Relaxed structures: amorphous SiO2/HfO2 with an oxide layer of 50% Pa and 50% Ta

Each slab has the added oxide between SiO2 below and HfO2 above. Learned potentials melted, quenched and relaxed it. DFT then relaxed only its middle, for up to 12 steps.

A slab (Hf24O116Pa4Si24Ta4), relaxed in r2SCAN:
172
Lattice="10.5 0 0 0 10.5 0 0 0 30" pbc="T T F"
O 0.204 5.249 5.342
O 2.096 7.242 5.475
O 9.776 2.42 5.596
O 7.091 1.838 5.742
O 10 7.893 5.697
O 7.37 8.236 5.68
O 4.869 7.239 5.811
O 8.949 10.359 5.806
Si 0.604 6.722 5.962
Si 8.625 1.405 6.228
Si 10.411 3.842 6.179
O 4.255 3.054 6.347
Si 3.409 7.758 6.32
Si 8.78 8.806 6.279
O 3.461 9.398 6.344
Si 6.324 7.329 6.533
Si 5.748 2.313 6.63
O 7.015 5.874 6.722
O 1.421 3.504 6.761
O 9.135 4.276 7.091
O 5.224 0.851 7.151
O 2.651 1.291 7.338
Si 2.862 2.906 7.268
Si 3.783 0.12 7.375
O 6.499 3.457 7.502
Si 7.624 4.631 7.546
O 0.657 6.54 7.58
O 3.221 7.095 7.798
O 8.755 1.414 7.872
O 8.639 8.682 7.927
O 6.136 8.044 7.996
Si 1.826 6.92 8.621
O 3.176 3.6 8.727
O 3.758 9.966 8.836
Si 7.291 8.768 8.886
O 7.843 4.937 9.109
O 7.026 10.352 9.134
Si 8.204 0.971 9.321
O 1.598 8.452 9.355
O 1.951 5.926 9.831
O 7.593 2.335 9.948
Si 3.017 9.127 9.993
O 9.408 0.236 10.121
Si 3.357 3.618 10.335
O 7.805 8.111 10.256
Si 7.892 3.872 10.389
O 3.781 7.772 10.521
O 4.072 2.218 10.763
O 4.099 5.023 10.791
Si 3.117 6.322 10.945
O 9.352 3.848 11.137
Pa 9.67 8.82 11.074
O 2.887 10.271 11.127
O 1.994 3.63 11.238
O 6.864 4.2 11.615
Si 3.598 1.059 11.821
O 9.929 7.03 12.25
O 0.902 9.009 12.237
O 2.311 6.539 12.293
O 4.904 0.584 12.603
O 8.642 9.784 12.589
Si 9.421 3.345 12.68
Si 1.953 3.224 12.814
O 2.535 1.706 12.872
O 8.742 1.9 12.857
O 6.792 6.371 12.977
Si 7.013 4.787 13.13
O 0.406 3.248 13.279
O 5.833 8.751 13.282
Ta 0.913 7.43 13.353
Si 8.46 0.509 13.62
O 8.583 4.413 13.613
O 2.747 4.241 13.782
Si 5.578 10.271 13.813
Si 6.481 7.495 14.062
O 6.951 0.521 14.188
O 6.038 4.277 14.296
O 0.543 5.821 14.609
O 2.664 7.278 14.627
O 7.907 7.898 14.672
O 0.224 8.489 14.787
O 9.487 0.262 14.861
O 4.629 10.104 15.109
Ta 2.424 5.412 15.293
O 5.47 6.999 15.264
Ta 9.137 8.557 15.922
Hf 9.761 4.793 16.01
O 2.04 1.973 16.145
O 3.916 4.317 16.166
Ta 5.913 4.756 16.237
O 7.764 5.317 16.183
Pa 3.836 8.426 16.15
O 9.439 2.803 16.296
O 1.299 4.36 16.38
Pa 0.288 0.844 16.509
O 7.842 9.651 16.715
O 9.38 7.018 16.946
O 2.467 9.808 16.853
O 6.405 3.178 17.006
O 2.9 6.527 16.963
O 10.319 9.545 17.295
Pa 2.818 3.037 17.755
O 5.838 5.855 17.851
O 9.503 4.665 18.046
Hf 8.18 2.877 18.134
O 4.386 8.607 18.218
O 9.369 1.168 18.28
Hf 7.93 6.255 18.383
O 1.384 1.244 18.494
O 6.899 1.246 18.701
O 3.949 1.347 18.7
O 7.188 8.16 18.742
Hf 7.984 10.046 18.68
O 1.524 4.652 18.755
O 1.761 8.132 18.914
Hf 2.786 10.018 18.945
O 3.963 4.254 18.97
Hf 2.682 6.297 19.02
O 7.393 4.461 19.193
O 9.449 6.582 19.798
O 9.303 2.917 20.025
Hf 10.496 4.612 20.04
Hf 5.509 8.198 20.01
O 9.466 9.796 20.039
Hf 5.433 1.094 20.096
Hf 0.068 1.288 20.115
Hf 5.602 4.829 20.053
O 4.227 6.58 20.182
Hf 0.16 8.161 20.156
O 4.197 9.866 20.361
O 6.708 9.963 20.492
O 1.435 10.072 20.546
O 1.273 2.905 20.61
O 6.034 2.923 20.642
O 1.345 6.357 20.625
O 6.707 6.499 20.567
O 0.191 1.196 22.218
O 5.44 1.195 22.219
O 0.191 4.694 22.216
O 5.44 4.695 22.221
O 0.19 8.2 22.217
O 5.441 8.194 22.217
O 2.719 1.199 22.413
O 7.969 1.192 22.418
O 2.719 4.698 22.414
O 7.967 4.691 22.414
O 2.718 8.2 22.41
O 7.968 8.196 22.416
Hf 1.605 2.948 22.701
Hf 6.853 2.942 22.704
Hf 1.605 6.45 22.698
Hf 6.854 6.444 22.703
Hf 1.602 9.949 22.699
Hf 6.854 9.945 22.704
Hf 4.188 1.196 23.804
Hf 9.442 1.194 23.806
Hf 4.19 4.697 23.806
Hf 9.441 4.693 23.801
Hf 4.188 8.198 23.801
Hf 9.441 8.197 23.804
O 0.236 2.948 24.174
O 3.043 2.949 24.23
O 5.485 2.945 24.178
O 8.294 2.945 24.231
O 0.237 6.449 24.171
O 3.044 6.45 24.225
O 5.487 6.449 24.177
O 8.296 6.444 24.226
O 0.232 9.949 24.173
O 3.038 9.949 24.229
O 5.479 9.945 24.172
O 8.29 9.945 24.237

A slab (Hf24O116Pa4Si24Ta4), relaxed in r2SCAN:
172
Lattice="10.5 0 0 0 10.5 0 0 0 30" pbc="T T F"
O 7.592 0.254 5.471
O 5.003 0.852 5.461
O 8.409 8.034 5.476
O 2.281 0.068 5.747
O 10.147 10.115 5.697
O 7.334 5.437 5.848
O 4.732 4.597 5.911
O 6.743 2.852 6.016
Si 8.635 9.6 5.998
Si 6.46 1.243 6.131
O 3.147 2.494 6.214
O 2.041 4.934 6.184
Si 3.574 0.929 6.259
O 9.927 5.965 6.281
Si 8.407 6.592 6.307
Si 6.264 4.363 6.466
Si 3.355 4.049 6.599
Si 0.918 10.482 6.645
Si 0.693 5.272 7.052
O 0.814 1.424 7.368
O 8.428 9.501 7.608
O 3.861 0.274 7.735
O 6.341 0.931 7.724
O 0.218 3.897 7.717
O 7.872 6.981 7.799
O 0.94 9.397 7.849
O 5.873 8.886 7.915
O 6.105 4.55 8.098
O 3.555 4.084 8.225
O 1.153 6.205 8.28
Si 7.405 8.448 8.303
Si 5.293 10.36 8.376
Si 0.314 2.493 8.458
O 9.287 2.164 8.851
Si 4.897 4.13 9.139
Si 0.435 9.48 9.417
O 1.38 2.438 9.683
O 9.534 10.259 9.743
Si 1.458 6.677 9.793
O 3.01 7.034 9.852
O 7.478 8.594 9.911
O 5.307 2.784 9.986
O 0.475 7.985 9.976
O 5.334 10.256 9.983
Si 9.025 1.264 10.194
O 4.706 5.308 10.175
O 1.477 10.341 10.422
Si 6.136 9.011 10.728
O 7.58 1.651 10.764
Si 1.197 1.409 10.909
O 5.25 7.735 10.86
O 1.184 5.685 11.068
Si 4.106 6.607 11.07
Si 6.266 2.506 11.279
O 10.142 1.565 11.362
O 6.592 3.922 12.02
O 2.219 1.535 12.134
O 3.013 7.55 12.183
O 6.572 9.598 12.168
O 5.601 1.559 12.415
O 4.598 5.795 12.483
Si 0.736 5.319 12.601
O 1.075 3.737 12.738
O 9.662 5.692 12.659
O 0.268 8.265 12.688
Si 6.063 5.251 12.834
O 7.167 6.443 12.807
Pa 2.068 9.149 12.819
O 3.995 10.018 12.907
Si 5.519 0.054 12.989
Si 2.094 2.649 13.354
Pa 8.889 7.395 13.612
O 3.537 3.279 13.725
O 1.299 5.952 14.031
O 5.915 4.846 14.454
O 9.295 9.315 14.499
O 6.044 10.387 14.5
O 1.49 1.826 14.587
O 1.655 9.469 14.984
Ta 4.508 3.762 15.347
O 7.058 7.715 15.264
O 9.069 6.048 15.407
O 5.414 2.263 15.742
O 4.173 9.042 15.842
Ta 6.076 9.226 16.019
Si 9.435 9.7 16.069
O 2.741 3.796 16.247
Pa 0.968 5.634 16.197
O 0.194 3.801 16.31
O 7.908 10.305 16.369
Hf 1.415 2.162 16.547
Pa 7.223 5.755 16.527
O 7.619 3.764 16.584
O 2.215 7.309 16.589
Ta 2.454 9.232 16.622
O 10.349 0.462 16.661
O 9.845 8.281 16.783
Hf 7.112 1.78 16.933
O 5.123 4.774 16.899
O 2.832 0.627 17.14
O 5.78 0.126 17.366
O 5.806 7.837 17.445
O 0.71 6.011 18.331
O 8.464 6.21 18.347
O 1.071 9.345 18.409
O 8.43 1.801 18.461
O 0.779 2.154 18.505
O 5.917 2.435 18.469
O 3.7 9.126 18.61
Hf 4.442 0.797 18.74
O 3.414 2.553 18.772
O 3.497 5.913 18.775
Hf 9.973 7.644 18.786
Hf 10.101 0.561 18.909
O 8.826 9.394 18.856
Hf 4.742 4.164 19.031
O 6.004 5.853 18.965
Ta 4.745 7.437 19.031
O 6.186 0.503 20.072
Hf 7.379 2.313 20.179
Hf 1.936 2.459 20.216
Hf 7.613 5.662 20.218
Hf 1.94 5.812 20.176
O 6.042 8.035 20.237
Hf 2.154 9.311 20.185
O 0.898 7.628 20.338
Hf 7.457 9.459 20.298
O 0.934 0.518 20.445
O 6.187 3.966 20.443
O 0.963 4.138 20.401
O 3.48 0.516 20.538
O 8.668 4.028 20.608
O 8.687 7.486 20.62
O 8.749 0.667 20.704
O 3.479 4.169 20.676
O 3.475 7.608 20.653
O 2.333 2.334 22.308
O 7.581 2.338 22.319
O 2.33 5.838 22.312
O 7.577 5.84 22.325
O 2.328 9.329 22.308
O 7.575 9.333 22.32
O 4.861 2.334 22.509
O 10.108 2.336 22.513
O 4.86 5.834 22.506
O 10.106 5.835 22.512
O 4.857 9.331 22.514
O 10.104 9.331 22.517
Hf 3.748 0.582 22.791
Hf 8.996 0.583 22.802
Hf 3.746 4.083 22.79
Hf 8.994 4.084 22.805
Hf 3.743 7.582 22.793
Hf 8.99 7.583 22.807
Hf 1.086 2.332 23.896
Hf 6.331 2.332 23.902
Hf 1.081 5.832 23.898
Hf 6.325 5.833 23.906
Hf 1.084 9.329 23.898
Hf 6.329 9.331 23.906
O 2.379 0.58 24.262
O 5.184 0.584 24.325
O 7.626 0.585 24.273
O 10.439 0.583 24.325
O 2.379 4.079 24.265
O 5.183 4.085 24.322
O 7.625 4.08 24.28
O 10.438 4.086 24.327
O 2.379 7.585 24.272
O 5.182 7.58 24.325
O 7.626 7.587 24.285
O 10.437 7.58 24.329

A slab (Hf24O116Pa4Si24Ta4), relaxed in r2SCAN:
172
Lattice="10.5 0 0 0 10.5 0 0 0 30" pbc="T T F"
O 1.678 7.81 5.333
O 2.26 10.498 5.566
O 1.025 2.388 5.776
O 1.518 5.007 5.831
O 9.948 6.637 5.798
O 4.038 8.484 5.985
O 7.526 5.428 6.104
Si 1.042 6.544 6.114
Si 2.509 8.99 6.091
Si 2.102 1.363 6.441
O 3.497 2.172 6.431
O 5.747 3.474 6.506
O 9.637 4.157 6.524
O 5.216 6.1 6.466
O 5.687 0.768 6.591
Si 0.705 3.779 6.55
Si 9.001 5.64 6.653
Si 4.978 2.168 7.045
Si 6.244 4.941 6.952
Si 4.938 7.596 6.994
O 6.199 8.6 7.266
O 2.074 9.091 7.644
O 1.365 6.654 7.714
Si 6.011 10.142 7.732
O 1.629 1.094 7.989
O 8.922 6.267 8.144
O 0.963 3.523 8.153
O 7.383 0.137 8.4
O 9.574 1.588 8.449
O 4.189 7.248 8.362
O 6.573 4.87 8.559
Si 1.471 7.997 8.639
O 4.911 2.234 8.688
Si 0.591 2.062 8.793
O 4.709 10.22 8.758
O 10.448 8.305 9.066
Si 8.236 1.189 9.268
Si 9.466 7.081 9.397
O 7.441 2.555 9.496
Si 4.544 1.004 9.732
Si 6.903 4.007 9.904
Si 3.76 7.052 9.921
O 2.321 7.79 9.985
O 3.627 5.465 10.135
O 10.296 5.967 10.237
O 8.299 7.732 10.336
O 3.094 0.93 10.417
O 0.818 2.113 10.377
O 8.62 0.457 10.657
O 5.601 3.907 10.846
O 8.092 4.661 10.796
O 5.59 0.965 10.96
O 4.636 7.62 11.161
Si 2.161 1.943 11.271
Si 4.136 4.441 11.274
O 3.014 3.297 11.411
Si 9.477 5.215 11.406
Si 8.301 7.784 11.958
Si 8.604 0.254 12.241
O 10.445 4.304 12.278
O 9.115 6.466 12.449
O 6.814 7.747 12.505
Si 5.594 0.598 12.55
Si 5.239 8.063 12.603
O 8.987 9.157 12.589
O 1.734 1.349 12.698
O 4.256 5.166 12.695
O 4.931 9.633 12.776
O 7.17 0.484 12.916
O 9.627 1.226 12.973
O 4.87 1.67 13.475
Si 0.525 1.345 13.791
O 2.113 6.249 14.049
O 4.782 7.37 14.033
Pa 0.406 5.187 14.222
Ta 3.955 5.485 14.561
O 0.553 10.42 14.64
O 0.553 2.688 14.691
O 8.96 4.822 14.743
O 9.993 7.277 14.856
O 5.316 4.251 15.003
O 2.769 4.049 15.096
Hf 4.643 2.404 15.319
O 6.937 8.562 15.399
Pa 9.165 8.965 15.378
O 2.772 1.299 15.512
Ta 5.29 8.047 16.095
O 4.02 9.361 16.118
O 8.525 0.121 16.253
O 6.037 1.404 16.265
O 4.187 6.438 16.311
Pa 1.929 10.156 16.439
Hf 1.736 2.993 16.544
O 0.32 4.665 16.519
O 7.871 3.267 16.729
Ta 8.836 4.803 16.652
O 7.816 6.381 16.84
O 0.419 8.878 16.784
O 0.665 1.342 17.102
O 3.746 2.712 17.224
Pa 7.479 1.408 17.767
O 5.662 7.874 17.972
O 1.708 3.088 18.62
O 5.673 0.209 18.659
O 2.493 0.348 18.674
O 9.039 5.138 18.662
O 2.249 8.144 18.722
O 9.377 0.034 18.799
O 6.008 2.711 18.824
O 2.212 5.704 18.795
Hf 4.21 1.706 18.892
O 9.104 2.529 18.912
O 5.74 5.535 18.889
Hf 7.495 6.644 18.873
O 9.481 7.674 18.881
Hf 4.044 6.75 19.005
Hf 0.341 1.584 19.166
Ta 0.715 7.043 19.301
O 7.367 8.317 20.036
O 3.919 3.121 20.303
Hf 2.149 4.223 20.275
O 4.208 8.335 20.275
Hf 9.163 9.385 20.312
Hf 2.439 9.582 20.29
Hf 5.848 9.641 20.333
Hf 9.081 4.002 20.406
Hf 5.819 4.116 20.366
O 0.662 0.321 20.739
O 0.441 3.083 20.699
O 3.948 5.65 20.738
O 7.574 5.649 20.723
O 0.528 5.712 20.697
O 0.673 8.336 20.654
O 7.563 0.202 20.803
O 4.058 0.395 20.754
O 7.444 3.114 20.903
O 2.284 4.494 22.438
O 5.786 4.494 22.439
O 9.287 4.495 22.441
O 2.286 9.744 22.426
O 5.783 9.746 22.427
O 9.286 9.749 22.425
O 2.285 1.77 22.621
O 5.785 1.771 22.625
O 9.285 1.775 22.622
O 2.286 7.018 22.632
O 5.787 7.019 22.631
O 9.286 7.021 22.621
Hf 0.535 0.656 22.908
Hf 4.034 0.654 22.907
Hf 7.535 0.657 22.907
Hf 0.535 5.903 22.921
Hf 4.036 5.904 22.922
Hf 7.536 5.903 22.923
Hf 2.285 3.236 24.017
Hf 5.785 3.236 24.019
Hf 9.286 3.237 24.021
Hf 2.286 8.492 24.014
Hf 5.787 8.493 24.013
Hf 9.286 8.491 24.008
O 0.535 2.087 24.439
O 4.034 2.087 24.437
O 7.535 2.087 24.441
O 0.537 4.53 24.393
O 4.034 4.529 24.392
O 7.534 4.529 24.395
O 0.531 7.342 24.443
O 4.036 7.343 24.446
O 7.539 7.343 24.443
O 0.534 9.782 24.379
O 4.034 9.783 24.38
O 7.532 9.782 24.376

A slab (Hf24O116Pa4Si24Ta4), relaxed in r2SCAN:
172
Lattice="10.5 0 0 0 10.5 0 0 0 30" pbc="T T F"
O 5.72 2.302 5.322
O 0.426 2.668 5.257
O 3.056 2.138 5.379
O 8.345 2.953 5.41
O 6.562 4.777 5.888
Si 6.883 3.196 6.017
Si 9.728 3.36 6.118
Si 4.426 1.811 6.17
Si 1.737 2.535 6.213
O 10.031 4.957 6.243
O 4.343 6.039 6.212
O 3.531 8.483 6.29
O 1.696 6.511 6.391
O 4.562 0.267 6.547
Si 3.181 6.99 6.792
Si 5.746 5.693 6.937
O 1.871 3.975 6.981
Si 0.891 5.282 7.083
O 1.403 1.349 7.289
O 6.633 6.939 7.425
Si 4.098 9.515 7.413
O 4.299 2.592 7.593
O 6.863 2.815 7.612
O 9.836 2.84 7.672
O 9.449 0.381 8.147
Si 0.095 1.511 8.245
O 5.412 4.876 8.298
O 5.341 8.984 8.302
Si 5.512 3.273 8.412
O 3.284 7.019 8.427
O 7.892 8.933 8.474
O 0.522 5.616 8.621
Si 6.588 8.017 8.629
O 2.936 9.624 8.565
Si 8.401 10.254 9.197
O 0.97 8.051 9.339
Si 2.602 8.237 9.36
O 7.091 0.605 9.673
O 0.547 1.857 9.717
Si 0.229 6.681 9.768
O 9.126 6.705 9.888
O 5.697 2.813 9.953
O 6.646 7.369 10.133
O 9.254 9.885 10.501
Si 6.351 1.558 10.764
O 3.078 8.243 10.9
Si 7.955 6.887 10.978
Si 0.951 2.186 11.217
O 0.831 6.329 11.246
O 2.402 1.5 11.397
O 5.069 0.877 11.531
O 1.078 3.76 11.527
O 7.521 1.984 11.822
O 7.689 5.531 11.837
Si 9.369 9.305 11.993
O 10.224 1.663 12.112
O 8.509 7.93 12.1
Si 3.728 1.376 12.325
Si 1.022 5.136 12.347
O 0.454 9.163 12.278
Si 8.754 1.436 12.735
Pa 2.292 8.364 12.935
O 4.035 2.819 12.998
O 8.616 10.334 12.984
O 2.442 5.475 13.056
Si 7.048 5.412 13.316
O 5.582 6.088 13.315
O 3.213 0.26 13.437
O 10.29 5.217 13.414
O 6.657 3.979 13.981
Pa 4.199 4.614 14.137
O 3.656 7.88 14.127
O 8.771 2.083 14.196
O 0.756 7.524 14.338
O 8.037 5.872 14.594
O 0.787 1.044 14.996
Ta 10.082 6.334 15.02
Ta 2.664 0.662 15.36
O 2.681 3.217 15.412
O 3.816 5.851 15.742
O 4.424 1.213 15.796
O 9.093 7.894 15.782
O 2.518 9.409 15.821
Ta 9.666 1.735 15.851
O 0.938 5.32 15.871
Hf 7.207 4.361 16
O 5.317 3.722 16.057
O 5.649 8.458 16.057
Si 1.574 3.942 16.389
O 8.227 2.862 16.567
O 0.302 3.01 16.626
Pa 3.735 7.748 16.706
O 9.218 0.386 17.037
Pa 7.425 7.89 16.966
O 9.039 5.625 17.082
Hf 4.09 2.661 17.184
O 6.431 5.884 17.211
O 2.438 1.284 17.276
O 2.002 7.034 17.529
O 2.532 4.124 17.709
O 8.186 9.063 18.632
O 3.482 9.15 18.611
O 5.976 7.932 18.65
O 4.838 3.795 18.791
O 7.6 4.129 18.907
Ta 9.216 5.28 18.944
O 0.57 9.553 18.9
Hf 2.234 0.329 19.036
O 4.467 1.201 18.952
O 0.471 1.489 18.995
O 0.367 4.273 18.952
O 3.984 6.377 19.012
Hf 9.316 0.28 19.065
Hf 1.972 5.75 19.072
O 7.228 1.088 19.234
Hf 5.888 5.684 19.245
O 0.009 6.696 19.481
O 7.913 6.545 19.666
Si 5.763 0.761 19.835
Hf 3.995 8.128 20.303
O 2.415 1.874 20.444
Hf 0.54 2.887 20.429
Hf 7.296 8.323 20.35
Hf 7.559 2.932 20.527
Hf 4.044 3.099 20.493
Hf 0.613 8.379 20.469
O 9.229 1.801 20.63
O 2.239 7.142 20.598
O 5.695 9.819 20.637
O 2.354 4.392 20.782
O 9.232 4.351 20.884
O 5.694 7.132 20.906
O 9.227 9.425 20.866
O 2.295 9.668 20.896
O 5.722 1.89 21.016
O 5.828 4.441 20.955
O 0.512 8.527 22.547
O 4.014 8.528 22.548
O 7.518 8.523 22.549
O 0.513 3.276 22.558
O 4.015 3.276 22.554
O 7.522 3.274 22.558
O 0.512 0.554 22.741
O 4.016 0.554 22.743
O 7.515 0.551 22.739
O 0.51 5.801 22.749
O 7.515 5.8 22.75
O 4.012 5.801 22.751
Hf 2.26 4.687 23.04
Hf 5.763 4.689 23.041
Hf 9.263 4.683 23.044
Hf 2.262 9.94 23.027
Hf 5.764 9.937 23.031
Hf 9.264 9.934 23.027
Hf 0.512 2.019 24.137
Hf 4.015 2.023 24.136
Hf 7.516 2.016 24.137
Hf 0.511 7.275 24.133
Hf 4.011 7.276 24.134
Hf 7.514 7.273 24.136
O 2.265 3.314 24.511
O 5.762 3.314 24.511
O 9.264 3.311 24.519
O 2.26 8.567 24.5
O 5.759 8.569 24.506
O 9.263 8.566 24.505
O 2.263 0.873 24.556
O 5.768 0.872 24.559
O 9.262 0.868 24.557
O 2.26 6.126 24.564
O 5.763 6.128 24.563
O 9.261 6.124 24.567

A slab (Hf24O116Pa4Si24Ta4), relaxed in r2SCAN:
172
Lattice="10.5 0 0 0 10.5 0 0 0 30" pbc="T T F"
O 8.34 2.939 5.24
O 9.342 5.638 5.479
O 2.795 9.296 5.67
O 4.373 0.968 5.828
O 0.444 3.66 5.838
O 0.24 7.899 5.803
Si 9.357 4.074 5.926
O 2.63 5.498 5.944
O 7.881 7.636 6.2
O 5.598 9.187 6.25
Si 9.432 7.019 6.347
O 2.979 3.093 6.444
O 5.832 3.13 6.368
Si 4.148 9.952 6.375
O 5.072 6.774 6.537
Si 1.552 8.604 6.543
Si 7.42 2.819 6.648
Si 1.805 4.212 6.569
Si 4.413 2.364 6.676
Si 6.339 7.835 6.814
Si 3.541 6.37 6.992
O 8.438 3.956 7.324
O 2.469 7.542 7.407
O 0.802 9.751 7.406
O 7.462 1.465 7.581
O 9.897 6.681 7.887
O 1.189 4.68 8.026
O 3.784 10.035 7.968
O 4.423 2.023 8.264
O 3.766 5.393 8.267
O 6.7 7.83 8.392
Si 0.62 0.262 8.645
O 9.77 1.144 8.632
O 1.883 1.278 8.646
Si 3.447 0.871 8.829
Si 0.252 5.694 8.887
Si 8.202 1.289 9.036
O 7.303 0.1 9.661
O 1.51 6.385 9.67
Si 2.929 5.52 9.772
Si 7.491 7.618 9.764
O 9.045 8.154 9.779
O 8.075 2.536 10.028
O 9.848 4.953 10.007
O 0.545 9.901 10
O 7.55 6.086 10.197
O 3.975 0.721 10.354
O 2.641 4.086 10.521
Si 9.947 9.05 10.8
O 3.698 6.401 10.967
O 6.726 8.41 10.951
Si 8.698 5.372 11.083
Si 7.201 9.936 11.146
O 5.824 2.588 11.388
Si 7.449 2.769 11.505
Si 4.904 1.248 11.577
O 8.795 9.94 11.556
O 0.579 1.972 11.751
O 0.39 8.21 11.786
O 7.862 4.268 11.882
O 6 0.109 11.998
O 9.415 6.19 12.287
Pa 1.963 3.178 12.431
O 1.571 5.881 12.525
Si 3.214 6.215 12.515
O 8.111 1.849 12.635
O 3.791 1.63 12.694
Si 0.292 6.913 12.739
O 3.868 4.849 13.121
O 3.362 7.46 13.523
Pa 9.933 1.525 13.771
O 0.343 3.417 13.754
O 1.661 1.018 13.902
O 9.424 9.939 13.908
O 0.297 7.477 14.24
Ta 3.383 0.967 14.735
Hf 4.862 3.839 14.655
O 2.869 3.055 14.809
O 3.875 9.619 14.828
O 5.103 1.879 14.888
Si 3.798 7.992 15.011
O 6.735 4.529 15.134
O 5.197 7.228 15.309
Ta 9.922 8.851 15.299
O 8.903 2.073 15.57
O 8.554 7.355 15.796
O 0.47 10.345 16.04
Hf 6.835 6.401 16.061
O 2.73 7.713 16.231
O 4.418 4.293 16.475
O 8.535 9.67 16.483
O 2.782 1.128 16.575
O 9.207 4.623 16.759
O 1.511 4.745 16.846
Hf 2.787 3.227 16.885
Pa 7.7 3.167 16.857
O 0.186 8.024 17.05
O 6.522 1.539 17.396
O 6.734 7.846 17.507
Si 1.747 7.9 17.533
O 6.666 5.224 17.767
Ta 8.632 8.458 17.845
Hf 1.04 0.488 17.861
O 1.104 2.555 18.081
Pa 0.147 4.684 18.324
O 2.151 9.309 18.298
O 1.75 6.675 18.596
O 9.201 6.67 18.647
O 3.846 2.686 18.714
O 9.025 3.114 18.723
O 9.868 10.025 18.734
O 4.46 6.554 18.977
O 4.624 10.062 18.964
Hf 5.528 1.405 19.116
Hf 5.608 8.307 19.153
O 7.488 9.216 19.297
O 6.378 3.263 19.358
Ta 5.885 5.144 19.578
O 1.9 0.929 20.002
O 1.913 4.534 20.061
O 6.714 6.865 20.073
O 7.212 1.103 20.328
Hf 2.886 6.375 20.336
Hf 2.801 2.697 20.414
Hf 3.056 9.784 20.449
Hf 8.184 2.934 20.523
Hf 8.807 10.218 20.488
Hf 8.634 6.462 20.573
O 9.779 4.804 20.792
O 2.063 8.149 20.753
O 4.431 4.803 20.866
O 7.296 4.79 20.887
O 4.355 1.372 20.95
O 9.683 1.45 20.987
O 9.472 8.299 20.997
O 4.627 8.402 20.958
O 3.257 3.047 22.601
O 8.508 3.047 22.592
O 3.258 6.546 22.603
O 8.509 6.546 22.591
O 3.257 10.048 22.602
O 8.508 10.048 22.592
O 0.535 3.044 22.792
O 5.783 3.042 22.797
O 0.536 6.544 22.79
O 5.783 6.541 22.795
O 0.534 10.042 22.793
O 5.783 10.042 22.797
Hf 4.67 1.293 23.089
Hf 9.922 1.293 23.077
Hf 4.67 4.792 23.088
Hf 9.922 4.793 23.076
Hf 4.671 8.292 23.087
Hf 9.922 8.292 23.076
Hf 2.005 3.042 24.184
Hf 7.259 3.041 24.179
Hf 2.004 6.542 24.184
Hf 7.258 6.541 24.178
Hf 2.005 10.041 24.185
Hf 7.259 10.041 24.179
O 8.552 1.295 24.549
O 8.552 4.794 24.547
O 8.551 8.294 24.546
O 0.858 1.292 24.605
O 3.299 1.296 24.561
O 6.112 1.292 24.61
O 0.858 4.794 24.606
O 3.299 4.793 24.56
O 6.112 4.792 24.61
O 0.857 8.291 24.607
O 3.299 8.295 24.558
O 6.111 8.291 24.61
